Relaxed surfaces of Hf10RuSb5 (I422)

Miller indices refer to the conventional cell with roughly a = 11.1 Å, c = 5.6 Å. A slab's termination, or an adsorbate's site, needn't be the most stable one. Unless it was free, the lattice is the bulk crystal's, which may come from another functional.

A (100) slab with H added as an adsorbate (1 H, 20 Hf, 2 Ru and 10 Sb atoms), relaxed in RPBE with the first 20 atoms held:
33
Lattice="5.6609 0 0 0 11.0941 0 0 0 25.355" pbc="T T F"
Hf 4.251 0.748 6.534
Hf 1.41 10.346 6.534
Sb 4.29 3.648 6.744
Sb 1.371 7.446 6.744
Hf 1.395 2.328 7.68
Hf 4.266 8.766 7.68
Ru 0 0 8.618
Hf 0 5.547 8.636
Hf 2.83 5.547 8.557
Sb 2.83 0 8.894
Hf 4.34 2.396 9.535
Hf 1.321 8.698 9.535
Sb 1.474 3.665 10.367
Sb 4.187 7.429 10.367
Hf 1.371 0.823 11.226
Hf 4.29 10.271 11.226
Hf 4.201 4.724 11.629
Hf 1.46 6.37 11.629
Sb 4.305 1.882 12.488
Sb 1.356 9.212 12.488
Hf 1.508 3.167 13.31
Hf 4.152 7.928 13.307
Sb 5.658 5.546 14.011
Ru 2.828 5.554 14.238
Hf 2.835 11.092 14.215
Hf 0.003 0.003 14.315
Hf 4.235 3.168 15.152
Hf 1.436 7.915 15.151
Sb 1.476 1.925 16.097
Sb 4.194 9.166 16.095
Hf 1.476 4.827 16.373
Hf 4.186 6.264 16.376
H 2.835 5.537 17.677

A (100) slab with H added as an adsorbate (1 H, 20 Hf, 2 Ru and 10 Sb atoms), relaxed in RPBE with the first 20 atoms held:
33
Lattice="5.6609 0 0 0 11.0941 0 0 0 25.355" pbc="T T F"
Hf 4.251 0.748 6.534
Hf 1.41 10.346 6.534
Sb 4.29 3.648 6.744
Sb 1.371 7.446 6.744
Hf 1.395 2.328 7.68
Hf 4.266 8.766 7.68
Ru 0 0 8.618
Hf 0 5.547 8.636
Hf 2.83 5.547 8.557
Sb 2.83 0 8.894
Hf 4.34 2.396 9.535
Hf 1.321 8.698 9.535
Sb 1.474 3.665 10.367
Sb 4.187 7.429 10.367
Hf 1.371 0.823 11.226
Hf 4.29 10.271 11.226
Hf 4.201 4.724 11.629
Hf 1.46 6.37 11.629
Sb 4.305 1.882 12.488
Sb 1.356 9.212 12.488
Hf 1.482 3.145 13.305
Hf 4.136 7.944 13.335
Sb 0.01 5.561 13.97
Ru 2.834 5.489 14.135
Hf 2.808 0.036 14.236
Hf 5.646 11.088 14.289
Hf 4.167 3.244 15.153
Hf 1.403 7.896 15.236
Sb 1.412 1.96 16.103
Sb 4.209 9.236 16.118
Hf 1.415 4.874 16.338
Hf 4.12 6.337 16.262
H 2.135 6.716 16.991

A (100) slab with OH added as an adsorbate (1 H, 20 Hf, 1 O, 2 Ru and 10 Sb atoms), relaxed in RPBE with the first 20 atoms held:
34
Lattice="5.6609 0 0 0 11.0941 0 0 0 25.355" pbc="T T F"
Hf 4.251 0.748 6.534
Hf 1.41 10.346 6.534
Sb 4.29 3.648 6.744
Sb 1.371 7.446 6.744
Hf 1.395 2.328 7.68
Hf 4.266 8.766 7.68
Ru 0 0 8.618
Hf 0 5.547 8.636
Hf 2.83 5.547 8.557
Sb 2.83 0 8.894
Hf 4.34 2.396 9.535
Hf 1.321 8.698 9.535
Sb 1.474 3.665 10.367
Sb 4.187 7.429 10.367
Hf 1.371 0.823 11.226
Hf 4.29 10.271 11.226
Hf 4.201 4.724 11.629
Hf 1.46 6.37 11.629
Sb 4.305 1.882 12.488
Sb 1.356 9.212 12.488
Hf 1.534 3.177 13.313
Hf 4.144 7.92 13.305
Sb 5.655 5.542 14.014
Hf 2.841 11.084 14.22
Hf 0.007 0.006 14.297
Ru 2.821 5.555 14.325
Hf 4.275 3.137 15.124
Hf 1.424 7.924 15.115
Sb 1.462 1.919 16.1
Sb 4.236 9.156 16.09
Hf 1.436 4.821 16.42
Hf 4.232 6.251 16.434
O 2.885 5.426 17.919
H 3.233 4.79 18.565

A (100) slab (20 Hf, 2 Ru and 10 Sb atoms), relaxed in RPBE with the first 20 atoms held:
32
Lattice="5.6609 0 0 0 11.0941 0 0 0 25.355" pbc="T T F"
Hf 4.251 0.748 6.534
Hf 1.41 10.346 6.534
Sb 4.29 3.648 6.744
Sb 1.371 7.446 6.744
Hf 1.395 2.328 7.68
Hf 4.266 8.766 7.68
Ru 0 0 8.618
Hf 0 5.547 8.636
Hf 2.83 5.547 8.557
Sb 2.83 0 8.894
Hf 4.34 2.396 9.535
Hf 1.321 8.698 9.535
Sb 1.474 3.665 10.367
Sb 4.187 7.429 10.367
Hf 1.371 0.823 11.226
Hf 4.29 10.271 11.226
Hf 4.201 4.724 11.629
Hf 1.46 6.37 11.629
Sb 4.305 1.882 12.488
Sb 1.356 9.212 12.488
Hf 1.51 3.148 13.318
Hf 4.151 7.948 13.319
Sb 0 5.548 13.967
Hf 2.828 0.001 14.213
Ru 2.833 5.542 14.233
Hf 5.66 11.092 14.307
Hf 4.22 3.212 15.173
Hf 1.435 7.887 15.174
Sb 1.46 1.901 16.112
Sb 4.195 9.196 16.113
Hf 1.426 4.802 16.32
Hf 4.232 6.296 16.319

A (101) slab (20 Hf, 2 Ru and 10 Sb atoms), relaxed in RPBE with the first 14 atoms held:
32
Lattice="8.3397 0 0 0.9606 8.2842 0 0 0 24.5985" pbc="T T F"
Hf 1.515 2.46 10.319
Ru 0 0 10.453
Hf 4.65 4.142 10.453
Hf 6.683 7.063 10.587
Sb 4.17 1.271 10.884
Hf 1.541 5.582 11.303
Hf 6.825 1.87 12.056
Sb 4.17 6.157 12.542
Hf 1.683 0.389 12.772
Hf 3.69 3.286 12.974
Sb 8.34 7.429 12.974
Hf 6.799 4.946 13.176
Sb 0.782 3.14 13.405
Hf 4.736 0.009 13.892
Sb 6.085 7.85 7.53
Sb 0.928 0.982 7.76
Hf 5.569 5.055 7.992
Hf 3.667 2.104 8.067
Sb 2.631 4.814 8.293
Hf 8.755 6.785 8.425
Hf 6.643 1.749 8.922
Hf 3.576 7.415 9.481
Sb 7.568 4.318 10.022
Hf 1.788 5.659 14.665
Sb 5.568 2.531 15.223
Hf 8.019 0.785 15.28
Hf 4.902 5.427 15.546
Ru 7.331 6.447 15.485
Hf 2.506 2.6 15.618
Sb 3.328 7.944 16.033
Hf 8.05 4.007 16.168
Hf 6.3 8.188 16.848

A (101) slab (20 Hf, 2 Ru and 10 Sb atoms), relaxed in RPBE with the first 22 atoms held:
32
Lattice="8.3397 0 0 0.9606 8.2842 0 0 0 24.5985" pbc="T T F"
Sb 6.085 7.85 6.28
Sb 0.928 0.982 6.51
Hf 5.569 5.055 6.742
Hf 3.667 2.104 6.817
Sb 2.631 4.814 7.043
Hf 8.755 6.785 7.175
Hf 6.643 1.749 7.672
Hf 3.576 7.415 8.231
Sb 7.568 4.318 8.772
Hf 1.515 2.46 9.069
Ru 0 0 9.203
Hf 4.65 4.142 9.203
Hf 6.683 7.063 9.337
Sb 4.17 1.271 9.634
Hf 1.541 5.582 10.053
Hf 6.825 1.87 10.806
Sb 4.17 6.157 11.292
Hf 1.683 0.389 11.522
Hf 3.69 3.286 11.724
Sb 8.34 7.429 11.724
Hf 6.799 4.946 11.926
Sb 0.782 3.14 12.155
Hf 4.726 0.105 12.564
Hf 1.788 5.673 13.41
Hf 7.991 0.813 14.012
Sb 5.553 2.576 13.992
Ru 7.325 6.489 14.219
Hf 4.901 5.476 14.283
Hf 2.502 2.648 14.379
Sb 3.318 7.991 14.74
Hf 8.036 4.047 14.912
Hf 6.277 8.223 15.566

A (101) slab (20 Hf, 2 Ru and 10 Sb atoms), relaxed in RPBE with the first 18 atoms held:
32
Lattice="8.3397 0 0 0.9606 8.2842 0 0 0 24.5985" pbc="T T F"
Hf 6.3 8.188 6.501
Hf 8.05 4.007 7.18
Sb 3.328 7.944 7.316
Hf 2.506 2.6 7.731
Hf 4.902 5.427 7.803
Ru 7.331 6.447 7.863
Hf 8.019 0.785 8.069
Sb 5.568 2.531 8.126
Hf 1.788 5.659 8.683
Hf 4.736 0.009 9.457
Sb 0.782 3.14 9.943
Hf 6.799 4.946 10.173
Hf 3.69 3.286 10.375
Sb 8.34 7.429 10.375
Hf 1.683 0.389 10.577
Sb 4.17 6.157 10.806
Hf 6.825 1.87 11.292
Hf 1.541 5.582 12.046
Sb 4.147 1.209 12.359
Hf 6.567 7.009 12.733
Hf 4.621 4.1 12.924
Ru 0.996 8.26 12.931
Hf 1.547 2.469 12.99
Sb 7.561 4.299 13.314
Hf 3.545 7.428 13.868
Hf 6.63 1.725 14.401
Hf 8.704 6.773 14.898
Sb 2.617 4.827 15.08
Hf 3.647 2.099 15.234
Hf 5.57 5.07 15.34
Sb 0.901 1.004 15.571
Sb 6.054 7.862 15.8

A (101) slab with H added as an adsorbate (1 H, 20 Hf, 2 Ru and 10 Sb atoms), relaxed in RPBE with the first 18 atoms held:
33
Lattice="8.3397 0 0 0.9606 8.2842 0 0 0 24.5985" pbc="T T F"
Hf 6.3 8.188 6.501
Hf 8.05 4.007 7.18
Sb 3.328 7.944 7.316
Hf 2.506 2.6 7.731
Hf 4.902 5.427 7.803
Ru 7.331 6.447 7.863
Hf 8.019 0.785 8.069
Sb 5.568 2.531 8.126
Hf 1.788 5.659 8.683
Hf 4.736 0.009 9.457
Sb 0.782 3.14 9.943
Hf 6.799 4.946 10.173
Hf 3.69 3.286 10.375
Sb 8.34 7.429 10.375
Hf 1.683 0.389 10.577
Sb 4.17 6.157 10.806
Hf 6.825 1.87 11.292
Hf 1.541 5.582 12.046
Sb 4.149 1.227 12.391
Hf 6.587 7.024 12.714
Hf 4.622 4.122 12.9
Ru 1.045 8.235 12.909
Hf 1.527 2.479 12.972
Sb 7.542 4.301 13.338
Hf 3.572 7.392 13.885
Hf 6.57 1.725 14.421
Hf 8.739 6.78 14.897
Sb 2.626 4.786 15.059
Hf 3.734 2.085 15.296
Hf 5.564 4.91 15.409
Sb 0.925 1.009 15.521
Sb 6.045 7.751 15.776
H 5.56 2.889 16.05

A (101) slab with H added as an adsorbate (1 H, 20 Hf, 2 Ru and 10 Sb atoms), relaxed in RPBE with the first 18 atoms held:
33
Lattice="8.3397 0 0 0.9606 8.2842 0 0 0 24.5985" pbc="T T F"
Hf 6.3 8.188 6.501
Hf 8.05 4.007 7.18
Sb 3.328 7.944 7.316
Hf 2.506 2.6 7.731
Hf 4.902 5.427 7.803
Ru 7.331 6.447 7.863
Hf 8.019 0.785 8.069
Sb 5.568 2.531 8.126
Hf 1.788 5.659 8.683
Hf 4.736 0.009 9.457
Sb 0.782 3.14 9.943
Hf 6.799 4.946 10.173
Hf 3.69 3.286 10.375
Sb 8.34 7.429 10.375
Hf 1.683 0.389 10.577
Sb 4.17 6.157 10.806
Hf 6.825 1.87 11.292
Hf 1.541 5.582 12.046
Sb 4.151 1.216 12.355
Hf 6.583 7.014 12.797
Hf 4.637 4.099 12.946
Ru 1.001 8.228 12.922
Hf 1.55 2.471 12.989
Sb 7.549 4.263 13.155
Hf 3.506 7.472 13.846
Hf 6.618 1.758 14.37
Hf 8.624 6.748 15.047
Sb 2.65 4.894 15.082
Hf 3.591 2.165 15.233
Hf 5.775 5.193 15.325
Sb 0.854 1.015 15.562
Sb 5.975 7.997 15.81
H 7.643 5.279 16.036

A (101) slab with H added as an adsorbate (1 H, 20 Hf, 2 Ru and 10 Sb atoms), relaxed in RPBE with the first 22 atoms held:
33
Lattice="8.3397 0 0 0.9606 8.2842 0 0 0 24.5985" pbc="T T F"
Sb 6.085 7.85 6.28
Sb 0.928 0.982 6.51
Hf 5.569 5.055 6.742
Hf 3.667 2.104 6.817
Sb 2.631 4.814 7.043
Hf 8.755 6.785 7.175
Hf 6.643 1.749 7.672
Hf 3.576 7.415 8.231
Sb 7.568 4.318 8.772
Hf 1.515 2.46 9.069
Ru 0 0 9.203
Hf 4.65 4.142 9.203
Hf 6.683 7.063 9.337
Sb 4.17 1.271 9.634
Hf 1.541 5.582 10.053
Hf 6.825 1.87 10.806
Sb 4.17 6.157 11.292
Hf 1.683 0.389 11.522
Hf 3.69 3.286 11.724
Sb 8.34 7.429 11.724
Hf 6.799 4.946 11.926
Sb 0.782 3.14 12.155
Hf 4.719 0.102 12.567
Hf 1.767 5.676 13.413
Hf 7.996 0.803 14.024
Sb 5.549 2.558 13.987
Ru 7.327 6.51 14.204
Hf 4.903 5.454 14.28
Hf 2.516 2.593 14.388
Sb 3.327 7.941 14.749
Hf 7.976 4.066 14.912
H 0.627 2.252 15.229
Hf 6.267 8.209 15.578

A (101) slab with OH added as an adsorbate (1 H, 20 Hf, 1 O, 2 Ru and 10 Sb atoms), relaxed in RPBE with the first 18 atoms held:
34
Lattice="8.3397 0 0 0.9606 8.2842 0 0 0 24.5985" pbc="T T F"
Hf 6.3 8.188 6.501
Hf 8.05 4.007 7.18
Sb 3.328 7.944 7.316
Hf 2.506 2.6 7.731
Hf 4.902 5.427 7.803
Ru 7.331 6.447 7.863
Hf 8.019 0.785 8.069
Sb 5.568 2.531 8.126
Hf 1.788 5.659 8.683
Hf 4.736 0.009 9.457
Sb 0.782 3.14 9.943
Hf 6.799 4.946 10.173
Hf 3.69 3.286 10.375
Sb 8.34 7.429 10.375
Hf 1.683 0.389 10.577
Sb 4.17 6.157 10.806
Hf 6.825 1.87 11.292
Hf 1.541 5.582 12.046
Sb 4.146 1.242 12.394
Hf 6.577 7.044 12.702
Hf 4.625 4.124 12.925
Ru 1.018 8.255 12.92
Hf 1.527 2.489 12.976
Sb 7.544 4.323 13.322
Hf 3.567 7.409 13.835
Hf 6.592 1.719 14.393
Hf 8.731 6.782 14.892
Sb 2.628 4.813 15.071
Hf 3.737 2.095 15.306
Hf 5.603 4.938 15.438
Sb 0.945 1.009 15.53
Sb 6.026 7.755 15.78
O 5.659 2.948 16.34
H 5.981 2.651 17.208

A (101) slab with OH added as an adsorbate (1 H, 20 Hf, 1 O, 2 Ru and 10 Sb atoms), relaxed in RPBE with the first 18 atoms held:
34
Lattice="8.3397 0 0 0.9606 8.2842 0 0 0 24.5985" pbc="T T F"
Hf 6.3 8.188 6.501
Hf 8.05 4.007 7.18
Sb 3.328 7.944 7.316
Hf 2.506 2.6 7.731
Hf 4.902 5.427 7.803
Ru 7.331 6.447 7.863
Hf 8.019 0.785 8.069
Sb 5.568 2.531 8.126
Hf 1.788 5.659 8.683
Hf 4.736 0.009 9.457
Sb 0.782 3.14 9.943
Hf 6.799 4.946 10.173
Hf 3.69 3.286 10.375
Sb 8.34 7.429 10.375
Hf 1.683 0.389 10.577
Sb 4.17 6.157 10.806
Hf 6.825 1.87 11.292
Hf 1.541 5.582 12.046
Sb 4.157 1.228 12.385
Hf 6.583 7.015 12.706
Hf 4.626 4.114 12.944
Ru 0.989 8.28 12.917
Hf 1.573 2.513 12.957
Sb 7.543 4.304 13.394
Hf 3.606 7.396 13.844
Hf 6.701 1.598 14.319
Hf 8.757 6.798 14.903
Sb 2.571 4.833 14.966
Hf 3.801 2.203 15.369
Sb 1.023 1.009 15.517
Hf 5.543 4.973 15.501
Sb 6.059 7.803 15.79
O 4.955 3.386 16.858
H 5.578 2.928 17.444

A (101) slab with OH added as an adsorbate (1 H, 20 Hf, 1 O, 2 Ru and 10 Sb atoms), relaxed in RPBE with the first 22 atoms held:
34
Lattice="8.3397 0 0 0.9606 8.2842 0 0 0 24.5985" pbc="T T F"
Sb 6.085 7.85 6.28
Sb 0.928 0.982 6.51
Hf 5.569 5.055 6.742
Hf 3.667 2.104 6.817
Sb 2.631 4.814 7.043
Hf 8.755 6.785 7.175
Hf 6.643 1.749 7.672
Hf 3.576 7.415 8.231
Sb 7.568 4.318 8.772
Hf 1.515 2.46 9.069
Ru 0 0 9.203
Hf 4.65 4.142 9.203
Hf 6.683 7.063 9.337
Sb 4.17 1.271 9.634
Hf 1.541 5.582 10.053
Hf 6.825 1.87 10.806
Sb 4.17 6.157 11.292
Hf 1.683 0.389 11.522
Hf 3.69 3.286 11.724
Sb 8.34 7.429 11.724
Hf 6.799 4.946 11.926
Sb 0.782 3.14 12.155
Hf 4.723 0.121 12.556
Hf 1.771 5.736 13.361
Hf 7.94 0.836 13.958
Sb 5.491 2.595 14.017
Ru 7.346 6.451 14.223
Hf 4.898 5.503 14.28
Hf 2.452 2.77 14.563
Sb 3.309 8.051 14.683
Hf 8.031 3.983 14.986
Hf 6.291 8.206 15.549
O 1.331 3.531 16.316
H 1.746 4.341 16.672

A (101) slab with OH added as an adsorbate (1 H, 20 Hf, 1 O, 2 Ru and 10 Sb atoms), relaxed in RPBE with the first 22 atoms held:
34
Lattice="8.3397 0 0 0.9606 8.2842 0 0 0 24.5985" pbc="T T F"
Sb 6.085 7.85 6.28
Sb 0.928 0.982 6.51
Hf 5.569 5.055 6.742
Hf 3.667 2.104 6.817
Sb 2.631 4.814 7.043
Hf 8.755 6.785 7.175
Hf 6.643 1.749 7.672
Hf 3.576 7.415 8.231
Sb 7.568 4.318 8.772
Hf 1.515 2.46 9.069
Ru 0 0 9.203
Hf 4.65 4.142 9.203
Hf 6.683 7.063 9.337
Sb 4.17 1.271 9.634
Hf 1.541 5.582 10.053
Hf 6.825 1.87 10.806
Sb 4.17 6.157 11.292
Hf 1.683 0.389 11.522
Hf 3.69 3.286 11.724
Sb 8.34 7.429 11.724
Hf 6.799 4.946 11.926
Sb 0.782 3.14 12.155
Hf 4.717 0.095 12.551
Hf 1.757 5.676 13.449
Hf 8.012 0.79 14.006
Sb 5.586 2.555 13.991
Ru 7.341 6.417 14.183
Hf 2.519 2.598 14.346
Hf 4.902 5.437 14.269
Sb 3.323 7.959 14.744
Hf 8.064 3.997 15.227
Hf 6.283 8.164 15.523
O 8.295 4.029 17.165
H 8.452 4.74 17.8

A (411) slab (50 Hf, 5 Ru and 25 Sb atoms), relaxed in r2SCAN with the first 24 atoms held:
80
Lattice="11.422 0 0 1.1654 12.2566 0 0 0 26.0104" pbc="T T F"
Sb 10.979 8.474 11.019
Hf 2.634 4.659 11.189
Sb 3.217 10.787 11.189
Hf 7.804 9.191 11.303
Hf 6.783 1.632 12.305
Ru 0 0 12.39
Hf 0.583 6.128 12.39
Sb 3.66 2.313 12.559
Hf 5.014 9.227 12.835
Hf 10.051 10.992 12.775
Hf 9.066 4.279 12.965
Sb 3.338 6.841 12.972
Sb 7.199 6.885 13.009
Hf 1.419 9.484 13.045
Hf 5.573 4.463 13.116
Hf 0.536 2.698 13.175
Sb 6.876 11.413 13.421
Sb 9.371 1.469 13.591
Hf 9.953 7.598 13.591
Hf 3.702 12.13 13.706
Hf 2.681 4.571 14.707
Ru 7.319 2.939 14.792
Hf 7.902 9.067 14.792
Sb 10.979 5.252 14.962
Sb 1.435 9.007 7.728
Hf 9.996 12.04 7.703
Ru 9.382 6.129 7.807
Hf 4.328 8.251 7.862
Sb 11.433 1.011 8.062
Sb 4.084 1.163 8.054
Hf 9.736 3.686 8.208
Hf 6.908 5.107 8.188
Hf 7.009 10.933 8.227
Hf 1.752 3.353 8.386
Sb 7.222 8.005 8.364
Hf 9.891 9.099 8.449
Hf 3.471 11.18 8.421
Sb 3.636 5.545 8.507
Hf 6.903 1.723 8.783
Hf 11.872 6.214 8.785
Ru 5.211 9.448 9.81
Hf 4.759 3.245 9.996
Hf 12.017 10.956 9.976
Sb 8.896 11.655 10.266
Hf 9.029 6.368 10.353
Hf 2.605 8.038 10.372
Hf 1.701 1.341 10.567
Hf 9.681 1.536 10.645
Hf 5.563 6.645 10.575
Sb 7.492 3.889 10.65
Sb 11.271 3.98 10.663
Hf 5.818 12.123 10.777
Hf 4.74 1.667 15.183
Hf 5.004 7.257 15.345
Sb 10.751 9.705 15.346
Hf 12.315 12.157 15.306
Sb 3.083 9.844 15.374
Hf 7.547 0.191 15.49
Hf 1.497 7.397 15.537
Hf 7.867 5.675 15.621
Sb 1.628 2.091 15.766
Sb 5.234 4.409 15.904
Hf 5.818 10.525 16.01
Hf 9.869 2.84 16.104
Hf 10.03 7.48 17.104
Ru 3.299 5.929 17.313
Hf 3.618 12.01 17.266
Hf 7.02 2.856 17.462
Sb 6.928 8.146 17.491
Hf 0.776 4.7 17.567
Hf 8.859 10.336 17.573
Hf 1 10.214 17.685
Hf 3.473 3.038 17.817
Hf 3.832 8.61 17.844
Sb 5.342 0.453 17.853
Sb 9.369 0.483 17.855
Hf 0.553 1.698 18.35
Sb 9.039 4.846 18.28
Hf 5.613 5.663 18.338
Sb 1.235 7.409 18.562

A (101) slab (30 Hf, 3 Ru and 15 Sb atoms), relaxed in r2SCAN with the first 19 atoms held:
48
Lattice="8.2451 0 0 0.9472 8.1905 0 0 0 29.4655" pbc="T T F"
Hf 6.749 1.85 12.005
Sb 4.123 6.085 12.48
Hf 1.666 0.383 12.711
Hf 3.649 3.251 12.908
Sb 8.245 7.346 12.908
Hf 6.726 4.891 13.105
Sb 0.78 3.106 13.336
Hf 4.684 0.01 13.81
Hf 1.643 5.627 14.557
Sb 5.571 2.552 14.97
Hf 7.846 0.746 15.263
Hf 2.702 2.407 15.398
Ru 7.298 6.502 15.398
Hf 4.708 5.296 15.533
Sb 3.175 7.764 15.826
Hf 7.87 3.829 16.239
Hf 4.855 0.162 16.985
Sb 2.228 4.397 17.46
Hf 8.964 6.886 17.691
Sb 5.997 7.751 7.549
Sb 0.917 0.976 7.739
Hf 5.503 4.996 8.004
Hf 3.603 2.043 8.09
Sb 2.608 4.761 8.291
Hf 8.631 6.692 8.441
Hf 6.591 1.701 8.896
Hf 3.517 7.351 9.464
Sb 7.47 4.252 10.022
Hf 1.524 2.439 10.306
Ru 8.243 0.029 10.355
Hf 4.585 4.057 10.408
Hf 6.497 6.938 10.568
Sb 4.105 1.218 10.927
Hf 1.535 5.509 11.264
Sb 6.359 5.639 17.893
Hf 1.749 1.537 17.951
Hf 4.825 3.177 17.981
Sb 7.128 1.442 18.279
Hf 3.737 6.593 18.706
Hf 8.113 3.924 19.572
Sb 3.615 0.825 20.132
Hf 6.989 7.29 20.158
Ru 5.354 4.686 20.304
Hf 2.963 3.702 20.383
Hf 0.566 0.93 20.528
Sb 1.425 6.202 20.861
Hf 6.04 2.296 21.045
Hf 4.346 6.389 21.676

A (321) slab (40 Hf, 4 Ru and 20 Sb atoms), relaxed in r2SCAN with the first 30 atoms held:
64
Lattice="8.2451 0 0 3.5089 15.264 0 0 0 24.7303" pbc="T T F"
Hf 3.649 3.103 10.361
Ru 5.403 10.735 10.361
Hf 7.87 6.482 10.478
Hf 7.07 13.058 10.456
Hf 1.496 0.366 10.623
Sb 9.025 3.492 10.59
Hf 7.993 9.733 11.046
Hf 10.088 14.058 11.046
Hf 6.749 1.933 11.547
Sb 5.571 4.979 11.468
Hf 4.831 8.161 11.468
Hf 2.813 10.62 11.569
Hf 2.702 5.368 11.697
Sb 4.456 13 11.697
Sb 4.123 0.677 11.886
Sb 8.579 12.323 12.845
Ru 0 0 13.033
Hf 1.754 7.632 13.033
Hf 1.666 2.323 13.128
Hf 5.975 11.011 13.15
Hf 7.846 4.895 13.295
Sb 7.13 8.021 13.263
Hf 4.684 3.323 13.718
Hf 6.099 14.262 13.718
Sb 3.676 9.507 14.14
Hf 2.937 12.69 14.141
Hf 4.855 6.462 14.219
Hf 9.164 15.149 14.241
Sb 7.298 2.264 14.369
Hf 9.052 9.896 14.369
Sb 4.06 3.49 7.432
Sb 9.768 10.845 7.576
Ru 7.488 5.915 7.928
Hf 9.027 8.08 7.873
Sb 6.185 14.247 7.857
Hf 1.62 2.015 8.116
Hf 6.71 11.212 8.172
Hf 9.015 13.393 8.331
Hf 1.656 5.147 8.364
Hf 3.857 9.526 8.626
Sb 7.394 0.438 8.662
Hf 6.76 3.602 8.725
Sb 6.373 8.36 8.721
Hf 3.862 12.704 8.89
Hf 4.565 0.897 8.972
Hf 4.667 6.013 8.951
Sb 2.241 7.796 10.224
Sb 2.209 5.17 14.51
Hf 0.529 0.221 15.747
Hf 8.081 6.865 15.746
Hf 8.165 12.122 15.778
Ru 6.133 4.492 15.879
Hf 6.014 9.456 15.897
Sb 5.318 12.546 16.055
Hf 8.623 3.832 16.321
Hf 2.774 7.821 16.272
Hf 7.122 14.915 16.393
Hf 2.861 10.959 16.599
Hf 5.673 2.027 16.684
Hf 3.747 4.689 16.806
Sb 9.952 14.102 16.929
Sb 2.522 2.082 17.162
Sb 5.46 6.91 17.185
Sb 8.683 9.473 17.278

A (101) slab (30 Hf, 3 Ru and 15 Sb atoms), relaxed in r2SCAN with the first 16 atoms held:
48
Lattice="8.2451 0 0 0.9472 8.1905 0 0 0 29.1936" pbc="T T F"
Hf 8.644 3.538 12.48
Sb 6.017 7.773 12.955
Hf 3.561 2.071 13.186
Sb 0.947 0.844 13.383
Hf 5.543 4.939 13.383
Hf 8.62 6.579 13.58
Sb 2.674 4.794 13.81
Hf 6.579 1.698 14.285
Hf 3.537 7.315 15.032
Sb 7.465 4.24 15.445
Hf 1.496 2.434 15.738
Ru 0 0 15.873
Hf 4.596 4.095 15.873
Hf 6.602 6.984 16.008
Sb 4.123 1.262 16.3
Hf 1.519 5.517 16.713
Sb 2.779 2.527 8.048
Hf 2.179 5.298 7.959
Sb 6.856 1.265 8.057
Hf 7.714 6.581 8.347
Hf 5.418 3.789 8.536
Sb 4.64 6.577 8.642
Hf 1.252 0.131 8.781
Hf 8.432 3.469 9.336
Hf 4.413 0.928 9.927
Sb 1.096 5.934 10.629
Hf 3.328 4.045 10.72
Ru 1.989 1.572 10.849
Hf 6.479 5.787 10.827
Hf 7.459 0.484 11.028
Sb 6 2.953 11.379
Hf 3.45 7.209 11.705
Hf 6.737 1.854 17.464
Sb 4.147 6.127 17.886
Hf 1.73 0.418 18.214
Sb 8.283 7.361 18.333
Hf 3.645 3.262 18.45
Hf 6.708 4.883 18.508
Sb 0.773 3.138 18.687
Hf 4.749 0.042 19.427
Hf 1.716 5.614 20.01
Hf 7.879 0.88 20.541
Sb 5.474 2.587 20.691
Ru 7.222 6.258 20.667
Hf 4.796 5.451 20.869
Hf 2.382 2.617 20.982
Sb 3.179 7.905 21.256
Hf 7.924 4.029 21.542

A (312) slab (50 Hf, 5 Ru and 25 Sb atoms), relaxed in r2SCAN with the first 30 atoms held:
80
Lattice="8.2451 0 0 -3.7889 18.7427 0 0 0 25.5011" pbc="T T F"
Hf 3.649 3.948 10.901
Hf 4.708 7.276 10.855
Hf 0.719 9.955 10.892
Hf 1.754 13.319 10.901
Sb 4.123 1.103 11.241
Sb 0.78 4.201 11.274
Hf 6.749 2.383 11.472
Hf 3.737 10.607 11.853
Hf 3.884 15.942 11.889
Ru 0 0 11.989
Sb -1.894 9.371 11.989
Hf -1.346 12.209 12.143
Hf -1.199 17.544 12.179
Hf -0.375 6.952 12.451
Sb 5.571 5.17 12.703
Sb 2.228 8.269 12.736
Hf 1.866 18.122 13.032
Hf 1.666 2.059 13.068
Hf 2.702 5.423 13.077
Hf 0.807 14.795 13.077
Sb 1.281 11.949 13.417
Sb -2.062 15.048 13.451
Hf 3.908 13.229 13.648
Hf 4.684 2.711 14.029
Hf 4.831 8.046 14.065
Sb 7.298 1.475 14.165
Ru 5.403 10.847 14.165
Hf -0.399 4.313 14.319
Hf -0.252 9.648 14.355
Hf -3.217 17.799 14.627
Sb 0.038 6.421 7.441
Hf -2.506 13.177 7.719
Hf 5.649 7.711 7.909
Ru -1.714 15.546 7.873
Hf 0.224 9.267 8.048
Hf 0.633 14.768 7.975
Sb 4.057 5.283 8.304
Sb 7.372 2.277 8.386
Hf 1.459 4.033 8.375
Hf 2.977 12.085 8.542
Hf 4.488 2.233 8.668
Hf 3.66 15.109 8.801
Hf -0.216 17.877 8.819
Sb 3.144 9.18 9.018
Sb -0.033 12.063 8.99
Hf 5.787 10.47 9.381
Hf 6.739 5.046 9.588
Sb -2.924 17.373 9.653
Hf 2.724 18.564 9.725
Ru -0.936 7.808 9.763
Hf 1.54 1.442 9.964
Hf 1.687 6.705 9.987
Hf -1.342 14.913 10.363
Sb 4.623 13.105 10.643
Sb 1.289 16.194 10.613
Sb 2.76 15.982 14.795
Sb 3.158 0.422 14.894
Hf 1.678 6.869 15.225
Hf -1.192 12.925 15.237
Hf -0.134 16.379 15.256
Hf 2.799 10.325 15.353
Sb 2.194 3.998 15.649
Sb -1.163 7.149 15.664
Hf 4.821 5.281 15.805
Hf 1.795 13.608 16.119
Hf 5.737 0.078 16.244
Ru 6.317 3.117 16.295
Hf 5.101 15.227 16.402
Hf 5.876 9.905 16.478
Hf 0.633 1.69 16.562
Sb 4.43 12.432 16.591
Sb 3.699 7.985 17.035
Sb 0.301 11.19 17.059
Hf 4.006 2.288 17.225
Hf -0.39 4.798 17.255
Hf 0.831 8.491 17.261
Hf -0.854 18.043 17.517
Hf 1.951 16.223 17.669
Sb 4.413 17.854 17.729
Sb -0.576 14.894 17.765
